Relaxed structures from a DFT study of Al on Zr's site in a stack of orthorhombic Hf0.5Zr0.5O2 between W(001) electrodes with 6.0 more O per nm²

They can include metastable forms and reference structures, such as a clean host or a free molecule. Learned potentials proposed many of the starting structures, and made any amorphous part.

A periodic cell (AlHf30O136W78Zr29), relaxed in r2SCAN:
274
Lattice="11.3919 0 0 0.3881 11.6729 0 0.3466 0.543 26.3883" pbc="T T T"
W 9.393 4.837 0.046
W 11.276 7.516 0.019
W 8.604 9.303 0.039
W 1.611 10.251 0.045
W 10.054 0.279 0.13
W 3.081 1.387 0.064
W 0.532 3.108 0.09
W 2.386 5.812 0.082
W 6.807 6.704 0.059
W 4.17 8.611 0.074
W 5.305 1.835 1.543
W 0.879 0.822 1.574
W 9.699 2.56 1.617
W 2.747 3.613 1.599
W 7.159 4.433 1.552
W 11.535 5.292 1.622
W 4.585 6.326 1.594
W 9.026 7.082 1.606
W 2.008 8.05 1.592
W 6.415 8.992 1.564
W 10.821 9.745 1.59
W 3.884 10.816 1.582
W 8.262 11.607 1.585
W 6.065 11.201 3.147
W 10.085 0.365 3.212
W 3.105 1.315 3.179
W 7.512 2.19 3.166
W 0.527 3.071 3.222
W 4.951 4.005 3.155
W 9.352 4.865 3.203
W 2.373 5.782 3.213
W 6.799 6.691 3.17
W 11.203 7.558 3.219
W 4.227 8.498 3.178
W 8.642 9.366 3.183
W 1.656 10.267 3.196
W 0.904 0.831 4.715
W 5.314 1.73 4.686
W 2.728 3.51 4.732
W 7.156 4.432 4.7
W 11.557 5.319 4.73
W 4.583 6.206 4.687
W 9.016 7.131 4.74
W 2.023 8.004 4.713
W 6.452 8.932 4.682
W 10.857 9.812 4.724
W 3.88 10.71 4.701
W 8.276 11.626 4.728
W 9.717 2.639 4.751
W 10.083 0.425 6.319
W 3.1 1.173 6.308
W 7.498 2.196 6.282
W 4.927 3.911 6.267
W 2.374 5.712 6.347
W 6.789 6.671 6.26
W 4.245 8.419 6.263
W 8.698 9.429 6.327
W 1.716 10.205 6.338
W 6.094 11.152 6.272
W 0.512 3.096 6.385
W 9.355 4.92 6.369
W 11.216 7.555 6.403
W 4.673 6.122 7.742
W 6.455 8.926 7.74
W 0.88 0.812 7.766
W 5.348 1.627 7.793
W 7.129 4.395 7.847
W 11.578 5.389 7.787
W 2.148 7.998 7.84
W 10.874 9.939 7.787
W 2.834 3.341 7.884
W 8.819 7.169 7.895
W 3.981 10.47 7.879
W 9.575 2.539 7.957
W 8.332 11.617 8.09
O 6.371 0.897 9.308
O 8.016 3.487 9.306
O 5.773 5.149 9.288
O 7.437 8.05 9.269
O 5.331 9.529 9.349
O 1.586 1.929 9.425
O 4.273 2.358 9.392
O 3.898 6.925 9.421
O 0.514 11.342 9.375
O 9.111 1.095 9.48
O 10.425 9.06 9.523
O 2.711 4.339 9.583
O 9.322 6.501 9.727
O 0.453 5.665 9.774
O 1.613 8.282 9.801
O 3.325 10.814 9.804
O 10.544 3.221 9.921
O 8.239 10.617 9.948
Zr 3.507 8.751 10.44
Zr 11.17 7.454 10.547
Zr 10.209 10.885 10.53
Zr 0.973 3.805 10.597
Zr 1.682 0.369 10.744
Zr 4.206 5.252 10.664
Zr 6.924 9.339 10.808
Zr 5.195 1.413 10.925
Zr 8.866 2.579 10.933
Al 8.307 6.194 11.117
O 7.02 2.071 11.832
O 6.142 11.321 11.834
O 8.241 4.575 11.859
O 3.623 6.889 11.904
O 5.143 8.953 11.911
O 1.193 2.133 12.004
O 2.76 4.384 12.019
O 7.271 7.396 11.971
O 10.554 9.225 11.985
O 0.57 11.373 11.962
O 3.352 0.669 12.11
O 9.756 6.685 12.117
O 9.17 0.521 12.188
O 5.592 5.262 12.303
O 2.714 9.779 12.252
O 4.761 2.772 12.436
O 0.36 4.829 12.438
O 0.992 7.505 12.389
O 8.011 9.82 12.555
O 9.947 2.865 12.698
Hf 5.321 7.164 13.137
Hf 4.496 10.57 13.124
Hf 2.876 2.583 13.231
Hf 6.54 3.669 13.188
Hf 2.023 5.954 13.191
Hf 0.881 9.478 13.163
Hf 7.777 11.82 13.153
Hf 11.024 1.235 13.295
Hf 9.937 4.856 13.309
Hf 9.098 8.275 13.3
O 7.175 1.857 14.384
O 3.632 6.66 14.427
O 5.113 8.87 14.403
O 6.016 11.362 14.389
O 1.159 1.99 14.52
O 2.69 4.178 14.546
O 8.082 4.351 14.452
O 10.543 8.985 14.531
O 0.613 11.155 14.462
O 9.591 6.516 14.575
O 3.339 10.608 14.849
O 3.624 1.543 14.885
O 5.424 3.611 14.941
O 6.067 6.217 14.858
O 7.791 8.233 14.915
O 1.602 8.524 14.904
O 8.493 10.921 14.914
O 9.883 1.228 15.011
O 0.915 5.913 14.964
O 10.534 3.931 15.088
Zr 5.495 1.561 15.708
Zr 8.82 2.799 15.745
Zr 3.457 8.546 15.731
Zr 6.767 9.809 15.702
Zr 1.936 0.432 15.785
Zr 1.025 3.893 15.847
Zr 4.337 5.131 15.768
Zr 7.884 6.218 15.795
Zr 11.275 7.431 15.821
Zr 10.35 10.88 15.808
O 7.306 2.041 16.987
O 8.223 4.539 17.029
O 3.757 6.896 17.03
O 5.273 9.064 16.99
O 0.781 11.421 17.016
O 6.18 11.549 16.971
O 1.344 2.225 17.092
O 2.848 4.415 17.111
O 9.735 6.733 17.088
O 10.693 9.213 17.059
O 5.601 5.17 17.447
O 2.816 9.593 17.421
O 8.021 9.822 17.42
O 3.147 0.49 17.485
O 4.863 2.557 17.454
O 10.026 2.819 17.522
O 7.289 7.232 17.524
O 1.107 7.476 17.516
O 9.75 11.883 17.542
O 0.393 4.907 17.56
Hf 11.089 1.269 18.323
Hf 6.605 3.58 18.268
Hf 9.889 4.83 18.32
Hf 5.415 7.147 18.33
Hf 9.007 8.262 18.332
Hf 0.974 9.497 18.297
Hf 4.56 10.571 18.278
Hf 7.852 11.81 18.258
Hf 3.02 2.506 18.351
Hf 2.108 5.918 18.394
O 7.223 1.794 19.543
O 0.65 11.129 19.535
O 6.096 11.254 19.521
O 1.22 1.918 19.648
O 8.129 4.265 19.57
O 9.61 6.467 19.615
O 3.67 6.554 19.621
O 5.112 8.792 19.564
O 10.565 8.943 19.579
O 2.666 4.091 19.684
O 5.396 3.542 19.924
O 9.93 1.224 20.039
O 3.705 1.456 19.991
O 10.61 3.857 20.012
O 6.106 6.157 20.02
O 7.847 8.217 20.038
O 1.652 8.483 19.964
O 3.361 10.525 19.972
O 8.535 10.829 19.956
O 0.96 5.873 20.118
Zr 5.577 1.464 20.802
Zr 10.363 10.849 20.803
Zr 2.395 12.05 20.848
Zr 8.896 2.761 20.861
Zr 4.405 4.997 20.907
Zr 7.925 6.197 20.908
Zr 11.301 7.436 20.863
Zr 3.461 8.533 20.91
Zr 6.822 9.751 20.904
Zr 0.989 3.825 21.009
O 0.828 11.309 22.074
O 6.301 11.542 22.101
O 7.43 2.021 22.207
O 8.296 4.519 22.152
O 9.824 6.71 22.197
O 3.801 6.858 22.229
O 5.289 9.087 22.164
O 10.718 9.236 22.151
O 1.437 2.127 22.307
O 2.912 4.355 22.319
O 4.988 2.627 22.37
O 10.335 2.923 22.425
O 3.311 0.463 22.47
O 5.765 5.158 22.468
O 1.264 7.642 22.458
O 2.852 9.64 22.549
O 8.17 9.836 22.493
O 9.827 12.004 22.496
O 0.483 5.048 22.646
O 7.365 7.302 22.607
Hf 11.096 1.203 23.276
Hf 2.159 6.077 23.345
Hf 3.26 2.394 23.373
Hf 6.651 3.556 23.403
Hf 9.955 4.83 23.399
Hf 5.527 7.065 23.428
Hf 0.967 9.613 23.365
Hf 7.946 11.774 23.423
Hf 9.149 8.264 23.467
Hf 4.594 10.582 23.508
O 10.895 8.697 24.635
O 6.312 10.951 24.599
O 0.938 11.33 24.648
O 5.067 3.647 24.707
O 8.296 3.805 24.669
O 9.394 6.312 24.711
O 5.1 8.553 24.701
O 3.992 1.09 24.801
O 3.698 5.933 24.781
O 9.109 10.842 24.826
O 7.021 1.551 24.898
O 10.072 1.683 24.889
O 2.101 2.91 25.007
O 6.372 6.058 25.014
O 1.465 7.075 25.047
O 11.057 4.404 25.099
O 7.996 8.503 25.113
O 3.268 10.148 25.07
W 5.263 4.705 26.307
W 6.443 11.9 26.338
W 7.89 2.792 26.361

A periodic cell (AlHf30O136W78Zr29), relaxed in r2SCAN:
274
Lattice="11.3919 0 0 0.3881 11.6729 0 0.3466 0.543 26.3883" pbc="T T T"
W 9.295 4.923 0.011
W 6.715 6.842 0.042
W 11.197 7.567 0.003
W 8.503 9.423 0.037
W 1.549 10.359 0.007
W 9.936 0.359 0.111
W 2.984 1.48 0.111
W 0.447 3.172 0.088
W 2.3 5.884 0.084
W 4.087 8.708 0.054
W 7.051 4.553 1.544
W 7.744 0.052 1.574
W 0.75 0.907 1.576
W 5.198 1.965 1.558
W 9.58 2.661 1.601
W 2.636 3.713 1.589
W 11.419 5.379 1.611
W 4.477 6.442 1.571
W 8.916 7.183 1.574
W 1.907 8.169 1.557
W 6.302 9.115 1.555
W 10.707 9.838 1.566
W 3.765 10.924 1.584
W 6.691 6.81 3.145
W 9.961 0.47 3.181
W 2.998 1.439 3.199
W 7.395 2.304 3.168
W 0.406 3.175 3.212
W 4.844 4.136 3.157
W 9.232 4.965 3.178
W 2.252 5.907 3.181
W 11.082 7.666 3.174
W 4.116 8.627 3.166
W 8.524 9.476 3.164
W 1.544 10.389 3.169
W 5.95 11.324 3.159
W 4.468 6.355 4.637
W 0.798 0.959 4.713
W 5.202 1.871 4.716
W 9.597 2.732 4.738
W 2.622 3.655 4.683
W 7.035 4.54 4.712
W 11.426 5.429 4.726
W 8.871 7.231 4.697
W 1.905 8.15 4.667
W 6.322 9.054 4.689
W 10.736 9.934 4.687
W 3.774 10.859 4.683
W 8.152 11.722 4.729
W 6.631 6.785 6.248
W 9.96 0.506 6.271
W 3.043 1.37 6.348
W 7.371 2.275 6.301
W 4.835 4.127 6.325
W 9.205 4.971 6.311
W 2.244 5.896 6.281
W 11.074 7.706 6.27
W 4.087 8.582 6.289
W 8.584 9.516 6.312
W 1.614 10.387 6.287
W 5.979 11.255 6.323
W 0.386 3.216 6.368
W 4.424 6.414 7.639
W 2.618 3.662 7.67
W 0.76 0.99 7.793
W 8.755 7.225 7.8
W 1.743 7.996 7.796
W 6.397 8.983 7.782
W 10.839 10.052 7.766
W 3.811 10.722 7.765
W 5.331 1.839 7.861
W 9.468 2.512 7.942
W 7.2 4.484 7.946
W 11.275 5.717 7.971
W 8.274 11.581 8.122
O 9.883 6.437 9.236
O 6.261 0.807 9.294
O 8.086 3.388 9.283
O 7.614 8.024 9.261
O 11.853 11.362 9.336
O 9.083 1.042 9.492
O 1.598 1.798 9.49
O 2.726 4.249 9.492
O 10.555 9.044 9.476
O 5.42 9.312 9.52
O 4.261 6.673 9.565
O 3.293 10.635 9.672
O 4.856 2.862 9.822
O 6.454 5.24 9.779
O 1.753 8.16 9.797
O 0.629 5.59 9.94
O 10.577 3.186 9.984
O 8.251 10.57 9.964
Zr 3.661 8.496 10.45
Zr 4.421 4.822 10.506
Zr 10.224 10.804 10.535
Zr 1.036 3.701 10.603
Zr 11.246 7.396 10.59
Zr 2.115 11.88 10.746
Zr 7.015 9.2 10.849
Zr 5.297 1.326 11.034
Zr 8.944 2.482 10.965
Al 7.286 5.668 11.245
O 7.107 1.894 11.897
O 8.274 4.375 11.915
O 3.709 6.71 11.941
O 0.626 11.235 11.949
O 6.233 11.164 11.886
O 3.442 0.56 12.039
O 1.249 1.977 12.023
O 2.91 4.18 11.956
O 9.863 6.555 12.001
O 7.277 7.266 12.036
O 5.204 8.821 11.973
O 10.649 9.097 11.951
O 9.255 0.421 12.22
O 2.798 9.675 12.197
O 5.813 5.133 12.281
O 0.494 4.668 12.504
O 1.107 7.404 12.457
O 8.155 9.701 12.553
O 4.875 2.588 12.665
O 10.024 2.765 12.72
Hf 2.147 5.807 13.146
Hf 4.568 10.456 13.128
Hf 2.919 2.464 13.25
Hf 9.996 4.795 13.214
Hf 5.315 7.073 13.193
Hf 9.197 8.077 13.215
Hf 0.962 9.368 13.162
Hf 7.858 11.671 13.182
Hf 11.096 1.128 13.292
Hf 6.64 3.453 13.317
O 7.264 1.735 14.435
O 5.153 8.766 14.436
O 6.087 11.242 14.416
O 1.225 1.9 14.537
O 2.783 4.079 14.529
O 8.163 4.272 14.481
O 9.673 6.405 14.521
O 3.673 6.565 14.468
O 10.604 8.872 14.486
O 0.68 11.062 14.454
O 3.39 10.523 14.837
O 3.682 1.438 14.923
O 6.11 6.11 14.888
O 7.867 8.124 14.887
O 9.964 1.141 15.029
O 1.034 5.836 14.975
O 1.656 8.479 14.952
O 8.554 10.821 14.952
O 5.535 3.512 15.065
O 10.602 3.869 15.079
Zr 6.851 9.684 15.717
Zr 2.004 0.347 15.797
Zr 5.548 1.453 15.754
Zr 8.92 2.723 15.763
Zr 1.076 3.829 15.823
Zr 4.4 5.045 15.808
Zr 7.961 6.133 15.769
Zr 11.356 7.34 15.786
Zr 3.501 8.47 15.765
Zr 10.421 10.787 15.792
O 7.376 1.956 17.007
O 8.269 4.465 17.039
O 9.793 6.647 17.046
O 5.33 8.984 17.006
O 10.735 9.124 17.033
O 0.842 11.327 17.014
O 6.237 11.458 16.993
O 1.39 2.15 17.097
O 2.907 4.326 17.123
O 3.806 6.817 17.055
O 2.881 9.53 17.449
O 8.071 9.754 17.447
O 3.198 0.423 17.513
O 4.928 2.456 17.513
O 10.088 2.756 17.533
O 5.635 5.103 17.502
O 7.347 7.159 17.506
O 1.159 7.415 17.522
O 9.821 11.797 17.549
O 0.456 4.839 17.557
Hf 11.161 1.196 18.314
Hf 6.666 3.51 18.27
Hf 9.948 4.773 18.304
Hf 5.476 7.091 18.333
Hf 9.075 8.185 18.298
Hf 1.01 9.443 18.276
Hf 4.632 10.508 18.289
Hf 7.918 11.758 18.258
Hf 3.058 2.445 18.364
Hf 2.163 5.853 18.391
O 0.714 11.083 19.527
O 6.154 11.218 19.532
O 7.287 1.752 19.551
O 8.182 4.231 19.572
O 9.666 6.428 19.582
O 3.71 6.515 19.637
O 5.166 8.746 19.566
O 10.608 8.914 19.553
O 1.274 1.866 19.658
O 2.717 4.044 19.698
O 9.992 1.196 20.027
O 3.751 1.426 20.037
O 5.47 3.514 19.953
O 10.658 3.828 20.01
O 6.149 6.134 20.042
O 7.911 8.188 20.02
O 1.691 8.459 19.961
O 3.44 10.496 20.005
O 8.579 10.809 19.986
O 1.011 5.841 20.116
Zr 5.635 1.447 20.804
Zr 11.342 7.408 20.837
Zr 10.421 10.832 20.788
Zr 8.948 2.726 20.855
Zr 4.453 4.959 20.924
Zr 7.981 6.167 20.881
Zr 3.499 8.492 20.883
Zr 6.898 9.722 20.9
Zr 2.465 12.017 20.875
Zr 1.03 3.797 21.015
O 10.735 9.213 22.124
O 0.863 11.281 22.055
O 6.299 11.514 22.104
O 7.456 2.002 22.201
O 8.306 4.497 22.152
O 9.852 6.686 22.162
O 3.812 6.848 22.246
O 5.341 9.036 22.152
O 1.476 2.116 22.313
O 2.944 4.34 22.346
O 5.019 2.62 22.379
O 10.369 2.931 22.413
O 1.274 7.625 22.445
O 5.785 5.175 22.492
O 2.89 9.606 22.536
O 8.193 9.857 22.533
O 9.859 12.013 22.479
O 0.513 5.035 22.647
O 7.404 7.309 22.568
O 3.704 12.132 22.575
Hf 11.142 1.198 23.249
Hf 0.99 9.594 23.334
Hf 3.308 2.406 23.415
Hf 6.678 3.549 23.41
Hf 9.972 4.843 23.376
Hf 2.17 6.072 23.351
Hf 5.566 7.107 23.378
Hf 7.961 11.812 23.421
Hf 9.168 8.247 23.453
Hf 4.642 10.515 23.467
O 10.874 8.757 24.612
O 6.317 11.004 24.596
O 0.945 11.326 24.599
O 5.079 3.743 24.688
O 8.296 3.897 24.712
O 9.375 6.377 24.653
O 5.035 8.6 24.676
O 6.988 1.667 24.849
O 3.646 5.918 24.841
O 4.146 1.226 24.924
O 10.2 1.791 24.866
O 9.153 11.023 24.878
O 2.074 2.915 25.017
O 6.332 6.166 25.015
O 1.429 7.142 25.021
O 11.023 4.49 25.097
O 7.972 8.6 25.079
O 3.252 10.261 25.055
W 5.177 4.812 26.282
W 6.254 12.011 26.296
W 7.765 2.88 26.376
